Relaxed surfaces of Ba3MgGeN4 (Pnna)

Miller indices refer to the conventional cell with roughly a = 6.3 Å, b = 10.7 Å, c = 10.3 Å. A slab's termination, or an adsorbate's site, needn't be the most stable one. Unless it was free, the lattice is the bulk crystal's, which may come from another functional.

A (001) slab (24 Ba, 8 Ge, 8 Mg and 32 N atoms), relaxed in r2SCAN:
72
Lattice="6.2171 0 0 0 10.5755 0 0 0 34.2573" pbc="T T F"
Ba 5.654 1.546 7.927
Ba 3.671 9.029 7.927
Ba 4.663 5.288 8.037
N 0.661 3.825 8.462
N 2.447 6.75 8.462
N 3.009 0.834 8.762
N 0.099 9.741 8.762
Ge 1.554 5.288 9.268
Mg 2.127 2.63 9.455
Mg 0.981 7.945 9.455
Ge 1.554 0 9.739
N 2.998 4.384 10.252
N 0.111 6.191 10.252
N 0.821 1.448 10.71
N 2.288 9.128 10.71
Ba 5.516 3.623 11.137
Ba 3.81 6.952 11.137
Ba 4.663 0 11.159
Ba 2.415 3.639 12.934
Ba 0.693 6.937 12.934
Ba 1.554 0 13
N 3.917 1.433 13.431
N 5.409 9.142 13.431
N 6.053 4.408 13.743
N 3.273 6.168 13.743
Ge 4.663 0 14.438
Mg 5.215 2.647 14.595
Mg 4.11 7.928 14.595
Ge 4.663 5.288 14.762
N 6.047 0.888 15.445
N 3.278 9.688 15.445
N 3.93 3.858 15.775
N 5.396 6.718 15.775
Ba 2.396 1.654 16.219
Ba 1.554 5.288 16.198
Ba 0.712 8.921 16.219
Ba 5.505 1.654 18.039
Ba 3.821 8.921 18.039
Ba 4.663 5.288 18.059
N 0.821 3.858 18.483
N 2.287 6.718 18.483
N 2.939 0.888 18.812
N 0.17 9.688 18.812
Ge 1.554 5.288 19.496
Mg 2.107 2.647 19.662
Mg 1.002 7.928 19.662
Ge 1.554 0 19.819
N 2.944 4.408 20.514
N 0.164 6.168 20.514
N 0.808 1.433 20.826
N 2.301 9.142 20.826
Ba 4.663 0 21.257
Ba 5.524 3.639 21.324
Ba 3.802 6.937 21.324
Ba 1.554 0 23.099
Ba 2.407 3.623 23.12
Ba 0.701 6.952 23.12
N 3.929 1.448 23.548
N 5.396 9.128 23.548
N 6.107 4.384 24.005
N 3.219 6.191 24.005
Ge 4.663 0 24.519
Mg 5.236 2.63 24.802
Mg 4.09 7.945 24.802
Ge 4.663 5.288 24.989
N 6.118 0.834 25.495
N 3.208 9.741 25.495
N 3.77 3.825 25.796
N 5.556 6.75 25.796
Ba 1.554 5.288 26.22
Ba 2.546 1.546 26.33
Ba 0.563 9.029 26.33

A (111) slab (36 Ba, 12 Ge, 12 Mg and 48 N atoms), relaxed in r2SCAN:
108
Lattice="11.895 0 0 3.2495 11.8294 0 0 0 29.8586" pbc="T T F"
Ba 8.156 1.549 8.17
Ba 7.161 7.642 8.305
N 9.86 7.68 8.34
Ba 3.071 2.572 8.421
Ge 9.67 9.476 8.433
N 5.595 1.75 8.479
Ba 10.184 5.08 8.903
N 10.869 10.75 8.855
N 8.006 9.922 9.066
N 12.353 3.817 9.206
Ba 12.603 8.639 9.35
Mg 8.919 11.789 9.449
Mg 3.197 11.528 9.609
Ba 3.757 6.805 9.81
N 1.658 0.893 9.904
N 3.236 9.503 9.869
N 7.678 3.5 10.02
Ge 5.97 2.568 10.112
N 10.639 1.24 10.326
Ge 12.276 2.26 10.27
N 4.723 3.844 10.736
N 6.286 7.132 10.725
Ba 5.869 10.189 10.674
Mg 6.544 5.008 10.948
Mg 12.635 4.846 10.99
Ba 9.257 8.038 11.236
N 6.018 0.985 11.287
N 1.842 6.558 11.55
Ba 11.863 11.612 11.471
N 10.835 5.862 11.664
Ba 9.629 3.231 11.83
N 11.734 8.918 11.942
Ba 3.194 1.788 12.024
N 12.62 3.026 12.028
Ge 12.093 7.103 12.385
Ba 2.825 9.062 12.428
Ge 6.388 7.124 12.672
Ba 3.771 5.173 12.936
N 6.772 5.299 13.037
Ba 11.942 0.676 13.225
Ba 8.7 10.99 13.205
N 5.722 11.14 13.196
N 7.672 8.312 13.406
Ba 6.49 2.655 13.51
N 4.8 7.591 13.642
N 8.952 1.484 13.832
Ba 9.159 6.047 14.137
Mg 11.851 9.244 14.056
Mg 5.945 9.3 14.18
Ba 12.423 4.297 14.315
N 12.104 7.139 14.305
N 13.569 10.476 14.398
N 4.453 1.142 14.783
Ge 2.845 0.072 14.902
Ge 12.299 11.758 14.956
N 10.691 10.687 15.076
N 1.576 1.353 15.46
Ba 2.721 7.533 15.544
N 3.041 4.69 15.554
Mg 9.199 2.529 15.678
Ba 5.986 5.783 15.721
Mg 3.293 2.585 15.802
N 6.193 10.346 16.026
N 10.345 4.239 16.216
Ba 8.655 9.174 16.349
N 7.472 3.518 16.453
Ba 3.202 11.153 16.633
N 9.423 0.69 16.662
Ba 6.445 0.839 16.653
N 8.372 6.531 16.822
Ba 11.374 6.656 16.923
Ge 8.756 4.706 17.186
Ba 12.32 2.768 17.431
Ge 3.052 4.727 17.473
N 2.524 8.803 17.83
Ba 11.951 10.042 17.835
N 3.411 2.911 17.917
Ba 5.515 8.599 18.028
N 4.31 5.968 18.194
N 13.303 5.271 18.309
Ba 3.282 0.217 18.387
Ba 5.888 3.791 18.623
N 9.126 10.844 18.571
Mg 8.6 6.821 18.91
Mg 2.51 6.984 18.869
N 8.858 4.697 19.134
N 10.422 7.985 19.122
Ba 9.276 1.641 19.184
N 4.505 10.589 19.532
Ge 2.868 9.569 19.589
Ge 9.175 9.261 19.747
N 7.467 8.329 19.839
N 11.908 2.326 19.989
Ba 11.388 5.025 20.048
N 13.487 10.936 19.955
Mg 11.948 0.301 20.249
Mg 6.226 0.041 20.409
Ba 2.541 3.191 20.508
N 2.792 8.012 20.653
N 7.138 1.907 20.793
N 4.275 1.079 21.004
Ba 4.961 6.75 20.955
Ge 5.475 2.354 21.426
Ba 12.073 9.257 21.437
N 9.55 10.079 21.379
N 5.285 4.149 21.519
Ba 7.983 4.188 21.554
Ba 6.988 10.28 21.689

A (103) slab (48 Ba, 16 Ge, 16 Mg and 64 N atoms), relaxed in r2SCAN with the first 64 atoms held:
144
Lattice="10.5755 0 0 0 21.23 0 0 0 29.7269" pbc="T T F"
N 3.858 9.25 12.692
N 1.43 19.865 12.692
Ba 3.64 3.793 12.918
Ba 1.648 14.408 12.918
Ba 3.64 0.191 13.036
Ba 1.648 10.806 13.036
Mg 2.644 7.557 13.117
Mg 2.644 18.172 13.117
Ge 5.288 8.119 13.231
Ge 0 18.734 13.231
Ba 0 4.534 13.315
N 9.689 9.656 13.29
Ba 5.288 15.149 13.315
N 6.174 20.271 13.29
Ba 0 0.928 13.442
Ba 5.288 11.543 13.442
N 4.401 6.421 13.467
Ge 0 7.958 13.526
N 0.886 17.036 13.467
Ge 5.288 18.573 13.526
Mg 7.932 8.52 13.64
Mg 7.932 19.135 13.64
Ba 6.936 5.271 13.721
Ba 8.928 15.886 13.721
Ba 6.936 1.669 13.839
Ba 8.928 12.284 13.839
N 9.146 6.827 14.065
N 6.718 17.442 14.065
N 1.43 8.121 14.769
N 6.174 8.844 14.784
N 3.858 18.736 14.769
N 9.689 19.459 14.784
N 4.401 2.08 14.942
N 0.886 12.695 14.942
N 9.146 2.803 14.958
N 6.718 13.418 14.958
N 1.43 4.097 15.661
N 3.858 14.712 15.661
Ba 3.64 9.255 15.887
Ba 1.648 19.87 15.887
Ba 3.64 5.653 16.006
Ba 1.648 16.268 16.006
Mg 2.644 2.404 16.087
Mg 2.644 13.019 16.087
Ge 0 2.966 16.201
Ge 5.288 13.581 16.201
N 6.174 4.503 16.26
Ba 0 9.996 16.285
N 9.689 15.118 16.26
Ba 5.288 20.611 16.285
N 0.886 1.268 16.437
Ba 0 6.39 16.411
N 4.401 11.883 16.437
Ba 5.288 17.005 16.411
Ge 5.288 2.805 16.496
Ge 0 13.42 16.496
Mg 7.932 3.367 16.61
Mg 7.932 13.982 16.61
Ba 8.928 0.118 16.691
Ba 6.936 10.733 16.691
Ba 6.936 7.131 16.809
Ba 8.928 17.746 16.809
N 6.718 1.674 17.035
N 9.146 12.289 17.035
Ba 9.035 2.714 8.016
Ba 6.828 13.329 8.016
N 0.708 1.695 9.194
N 6.798 2.479 9.181
N 4.58 12.31 9.194
N 9.065 13.094 9.181
N 3.777 4.003 9.848
N 1.511 14.618 9.848
Ba 1.563 5.251 10.013
Ba 3.724 15.866 10.013
Mg 2.627 2.174 10.121
Mg 2.661 12.789 10.121
Ge 5.282 2.912 10.2
Ge 0.005 13.527 10.2
N 9.643 4.216 10.267
N 6.22 14.831 10.267
Ba 5.136 9.959 10.38
Ba 0.151 20.574 10.38
Ba 6.624 0.103 10.455
Ba 9.239 10.718 10.455
Ba 5.272 6.024 10.595
Ba 0.015 16.639 10.595
Ge 10.519 2.522 10.676
Ge 5.345 13.137 10.676
Mg 7.907 3.183 10.81
Mg 7.956 13.798 10.81
N 4.462 1.378 10.914
N 0.826 11.993 10.914
Ba 8.992 6.806 11.028
Ba 6.871 17.421 11.028
N 9.067 1.456 11.339
N 6.797 12.071 11.339
N 6.196 3.862 11.706
N 9.667 14.477 11.706
N 1.4 2.794 11.82
N 3.888 13.409 11.82
N 6.713 7.925 11.948
N 9.15 18.54 11.948
N 0.836 7.084 12.002
N 4.452 17.699 12.002
N 9.74 3.84 17.724
N 6.124 14.455 17.724
N 3.863 2.999 17.779
N 1.425 13.614 17.779
N 9.175 8.13 17.906
N 6.688 18.745 17.906
N 4.379 7.062 18.021
N 0.909 17.677 18.021
N 1.509 9.468 18.388
N 3.779 20.083 18.388
Ba 1.583 4.118 18.699
Ba 3.705 14.733 18.699
N 6.113 9.546 18.813
N 9.75 20.161 18.813
Mg 2.668 7.741 18.917
Mg 2.619 18.356 18.917
Ba 5.303 4.9 19.132
Ge 0.057 8.402 19.051
Ba 10.56 15.515 19.132
Ge 5.231 19.017 19.051
Ba 1.336 0.206 19.272
Ba 5.439 0.965 19.347
Ba 3.951 10.821 19.272
Ba 10.424 11.58 19.347
N 0.932 6.708 19.46
Ge 5.293 8.012 19.526
N 4.355 17.323 19.46
Ge 10.57 18.627 19.526
Mg 7.949 8.75 19.605
Mg 7.914 19.365 19.605
Ba 9.012 5.673 19.714
Ba 6.851 16.288 19.714
N 6.798 6.921 19.879
N 9.065 17.536 19.879
N 3.778 8.445 20.546
N 9.868 9.229 20.533
N 1.51 19.06 20.546
N 5.996 19.844 20.533
Ba 1.54 8.21 21.711
Ba 3.748 18.825 21.711

A (101) slab (24 Ba, 8 Ge, 8 Mg and 32 N atoms), relaxed in r2SCAN with the first 24 atoms held:
72
Lattice="10.5755 0 0 0 11.895 0 0 0 26.6627" pbc="T T F"
N 9.689 1.17 11.412
N 6.174 7.118 11.412
Ba 1.648 2.293 11.766
Ba 3.64 8.24 11.766
N 3.858 5.049 11.927
N 1.43 10.996 11.927
N 9.689 5.667 12.301
N 6.174 11.615 12.301
Ba 5.288 2.729 12.486
Ba 0 8.676 12.486
Ba 8.928 3.172 13.2
Ba 6.936 9.12 13.2
Ba 1.648 5.473 13.462
Ba 3.64 11.421 13.462
Ba 5.288 5.917 14.177
Ba 0 11.864 14.177
N 0.886 2.978 14.361
N 4.401 8.926 14.361
N 6.718 3.597 14.736
N 9.146 9.544 14.736
Ba 6.936 0.405 14.897
Ba 8.928 6.353 14.897
N 4.401 1.528 15.251
N 0.886 7.476 15.251
Ba 6.917 5.585 8.188
Ba 8.946 11.532 8.188
Ba 4.984 2.491 8.908
Ba 0.304 8.438 8.908
N 4.548 5.557 9.075
N 0.74 11.504 9.075
N 6.73 0.354 9.42
N 9.133 6.302 9.42
Ba 9.271 3.124 9.566
Ba 6.593 9.072 9.566
Mg 2.667 5.389 10.118
Mg 2.621 11.337 10.118
N 0.88 4.223 10.249
N 4.408 10.171 10.249
N 6.772 4.247 10.604
Ge 10.561 5.815 10.615
N 9.091 10.194 10.604
Ge 5.303 11.762 10.615
N 3.896 1.137 10.667
N 1.392 7.085 10.667
Ge 5.295 5.503 10.791
Ge 10.568 11.45 10.791
Mg 7.918 0.034 11.181
Mg 7.946 5.982 11.181
Mg 2.63 2.664 15.482
Mg 2.658 8.611 15.482
Ge 5.28 3.143 15.872
Ge 0.007 9.09 15.872
N 9.184 1.561 15.996
Ge 0.015 2.831 16.048
N 6.68 7.508 15.996
Ge 5.273 8.778 16.048
N 3.804 4.399 16.059
N 1.484 10.347 16.059
N 9.696 4.423 16.414
N 6.168 10.37 16.414
Mg 7.909 3.256 16.545
Mg 7.955 9.204 16.545
Ba 1.305 5.522 17.097
Ba 3.983 11.469 17.097
N 1.443 2.344 17.243
N 3.845 8.291 17.243
N 6.028 3.089 17.588
N 9.835 9.036 17.588
Ba 10.272 0.207 17.754
Ba 5.592 6.155 17.754
Ba 3.658 3.061 18.475
Ba 1.629 9.009 18.475
